Relaxed structures from a DFT study of Ruddlesden-Popper Sr5Ti4O13; (001) film at -3% biaxial strain

They can include metastable forms, forms that only their symmetry keeps from distorting, and reference structures, such as a clean host or a free molecule. Many lattices were held, and may come from another functional. Learned potentials proposed many of the starting structures, and made any amorphous part.

A crystal, started in the Ruddlesden–Popper n = 4 structure (Sr5Ti4O13), loosely relaxed in PBEsol while clamped as a (001) film:
{"group": "Aea2", "cell": {"a": 5.33, "b": 5.33, "c": 36.76}, "sites": [["O", "4a", 0, 0, 0.1054], ["O", "4a", 0, 0, 0.2146], ["O", "4a", 0, 0, 0.7791], ["O", "4a", 0, 0, 0.8883], ["O", "4a", 0, 0, 0.9968], ["O", "8b", 0.2089, 0.2089, 0.4425], ["O", "8b", 0.2105, 0.2895, 0.0511], ["O", "8b", 0.2172, 0.2828, 0.8339], ["O", "8b", 0.2214, 0.2786, 0.1598], ["Sr", "4a", 0, 0, 0.2826], ["Sr", "4a", 0, 0, 0.3884], ["Sr", "4a", 0, 0, 0.4968], ["Sr", "4a", 0, 0, 0.6052], ["Sr", "4a", 0, 0, 0.7108], ["Ti", "4a", 0, 0, 0.0511], ["Ti", "4a", 0, 0, 0.1605], ["Ti", "4a", 0, 0, 0.8331], ["Ti", "4a", 0, 0, 0.9424]]}

A crystal, started in the Ruddlesden–Popper n = 4 structure (Sr5Ti4O13), relaxed in PBEsol while clamped as a (001) film:
{"group": "Ccce", "origin": 2, "cell": {"a": 5.33, "b": 36.77, "c": 5.33}, "sites": [["O", "4b", 0, 0.25, 0.75], ["O", "8f", 0, 0.0323, 0.75], ["O", "8f", 0, 0.1415, 0.75], ["O", "16i", 0.209, 0.1957, 0.459], ["O", "16i", 0.2166, 0.0872, 0.0334], ["Sr", "4a", 0, 0.25, 0.25], ["Sr", "8f", 0, 0.0359, 0.25], ["Sr", "8f", 0, 0.1417, 0.25], ["Ti", "8f", 0, 0.0864, 0.75], ["Ti", "8f", 0, 0.1956, 0.75]]}

A crystal, started in the Ruddlesden–Popper n = 4 structure (Sr5Ti4O13), relaxed in r2SCAN+rVV10 while clamped as a (001) film:
{"group": "Ccce", "origin": 2, "cell": {"a": 5.34, "b": 36.814, "c": 5.34}, "sites": [["O", "4b", 0, 0.25, 0.75], ["O", "8f", 0, 0.0323, 0.75], ["O", "8f", 0, 0.1415, 0.75], ["O", "16i", 0.2122, 0.1957, 0.4622], ["O", "16i", 0.2211, 0.0872, 0.0289], ["Sr", "4a", 0, 0.25, 0.25], ["Sr", "8f", 0, 0.0359, 0.25], ["Sr", "8f", 0, 0.1417, 0.25], ["Ti", "8f", 0, 0.0865, 0.75], ["Ti", "8f", 0, 0.1956, 0.75]]}

A crystal, started in the Ruddlesden–Popper n = 4 structure (Sr5Ti4O13), relaxed in LDA while clamped as a (001) film:
{"group": "Ccce", "origin": 2, "cell": {"a": 5.278, "b": 36.473, "c": 5.278}, "sites": [["O", "4b", 0, 0.25, 0.75], ["O", "8f", 0, 0.0323, 0.75], ["O", "8f", 0, 0.1414, 0.75], ["O", "16i", 0.2065, 0.1957, 0.4565], ["O", "16i", 0.2136, 0.0872, 0.0363], ["Sr", "4a", 0, 0.25, 0.25], ["Sr", "8f", 0, 0.0357, 0.25], ["Sr", "8f", 0, 0.1416, 0.25], ["Ti", "8f", 0, 0.0865, 0.75], ["Ti", "8f", 0, 0.1956, 0.75]]}
